Relaxed structures: BaLi4Sb2

Shear strain was applied to BaLi4Sb2 between [0001] and [11-20]. The strain is the decrease of the right angle between them, in hundredths of a radian. Indices refer to the conventional cell of the ordered crystal (R-3m). Only the atoms relaxed in the strained cells.

BaLi4Sb2 (R-3m), relaxed in PBEsol+D3(BJ) (SIESTA):
{"group": "R-3m", "cell": {"a": 4.65, "c": 25.408}, "sites": [["Ba", "3a", 0, 0, 0], ["Li", "6c", 0, 0, 0.1371], ["Li", "6c", 0, 0, 0.4378], ["Sb", "6c", 0, 0, 0.245]]}

BaLi4Sb2 (R-3m), +2.25% shear strain between [0001] and [11-20], relaxed in r2SCAN (VASP):
{"group": "P-1", "cell": {"a": 4.773, "b": 4.773, "c": 9.176, "alpha": 89.38, "beta": 75.56, "gamma": 60.0}, "sites": [["Ba", "1a", 0, 0, 0], ["Li", "2i", 0.1344, 0.4321, 0.3024], ["Li", "2i", 0.2702, 0.8641, 0.5893], ["Sb", "2i", 0.4906, 0.7543, 0.2678]]}

BaLi4Sb2 (R-3m), +2.25% shear strain between [0001] and [11-20], relaxed in PBEsol (GPAW):
{"group": "P-1", "cell": {"a": 4.739, "b": 4.739, "c": 9.045, "alpha": 89.38, "beta": 75.45, "gamma": 60.0}, "sites": [["Ba", "1a", 0, 0, 0], ["Li", "2i", 0.1352, 0.4303, 0.3045], ["Li", "2i", 0.2713, 0.8657, 0.5888], ["Sb", "2i", 0.4937, 0.7517, 0.265]]}

BaLi4Sb2 (R-3m), +2.25% shear strain between [0001] and [11-20], relaxed in PBEsol+D3(BJ) (SIESTA):
{"group": "P-1", "cell": {"a": 4.651, "b": 4.651, "c": 8.835, "alpha": 89.38, "beta": 75.38, "gamma": 60.0}, "sites": [["Ba", "1a", 0, 0, 0], ["Li", "2i", 0.1315, 0.4311, 0.3137], ["Li", "2i", 0.2691, 0.8678, 0.5888], ["Sb", "2i", 0.4953, 0.7501, 0.2651]]}

BaLi4Sb2 (R-3m), +4.5% shear strain between [0001] and [11-20], relaxed in r2SCAN (VASP):
{"group": "P-1", "cell": {"a": 4.774, "b": 4.774, "c": 9.126, "alpha": 88.76, "beta": 76.12, "gamma": 60.01}, "sites": [["Ba", "1a", 0, 0, 0], ["Li", "2i", 0.1376, 0.4262, 0.302], ["Li", "2i", 0.2737, 0.8671, 0.5888], ["Sb", "2i", 0.4928, 0.7505, 0.2678]]}

BaLi4Sb2 (R-3m), +4.5% shear strain between [0001] and [11-20], relaxed in PBEsol (GPAW):
{"group": "P-1", "cell": {"a": 4.739, "b": 4.739, "c": 8.996, "alpha": 88.76, "beta": 76.01, "gamma": 60.01}, "sites": [["Ba", "1a", 0, 0, 0], ["Li", "2i", 0.1399, 0.4261, 0.305], ["Li", "2i", 0.2685, 0.8685, 0.5888], ["Sb", "2i", 0.4975, 0.7488, 0.2653]]}

BaLi4Sb2 (R-3m), +4.5% shear strain between [0001] and [11-20], relaxed in PBEsol+D3(BJ) (SIESTA):
{"group": "P-1", "cell": {"a": 4.651, "b": 4.651, "c": 8.786, "alpha": 88.76, "beta": 75.93, "gamma": 60.01}, "sites": [["Ba", "1a", 0, 0, 0], ["Li", "2i", 0.1372, 0.4255, 0.3144], ["Li", "2i", 0.2651, 0.872, 0.5888], ["Sb", "2i", 0.4997, 0.7463, 0.2654]]}

BaLi4Sb2 (R-3m), +6.75% shear strain between [0001] and [11-20], relaxed in r2SCAN (VASP):
{"group": "P-1", "cell": {"a": 4.774, "b": 4.774, "c": 9.076, "alpha": 88.13, "beta": 76.68, "gamma": 60.03}, "sites": [["Ba", "1a", 0, 0, 0], ["Li", "2i", 0.1434, 0.4257, 0.3032], ["Li", "2i", 0.2677, 0.8655, 0.5888], ["Sb", "2i", 0.4978, 0.7506, 0.2681]]}

BaLi4Sb2 (R-3m), +6.75% shear strain between [0001] and [11-20], relaxed in PBEsol (GPAW):
{"group": "P-1", "cell": {"a": 4.74, "b": 4.74, "c": 8.947, "alpha": 88.13, "beta": 76.57, "gamma": 60.03}, "sites": [["Ba", "1a", 0, 0, 0], ["Li", "2i", 0.1446, 0.4225, 0.3057], ["Li", "2i", 0.2658, 0.8711, 0.5888], ["Sb", "2i", 0.4985, 0.2535, 0.7344]]}

BaLi4Sb2 (R-3m), +6.75% shear strain between [0001] and [11-20], relaxed in PBEsol+D3(BJ) (SIESTA):
{"group": "P-1", "cell": {"a": 4.651, "b": 4.651, "c": 8.738, "alpha": 88.13, "beta": 76.5, "gamma": 60.03}, "sites": [["Ba", "1a", 0, 0, 0], ["Li", "2i", 0.1413, 0.4218, 0.3152], ["Li", "2i", 0.2623, 0.8764, 0.5892], ["Sb", "2i", 0.4968, 0.2562, 0.7341]]}
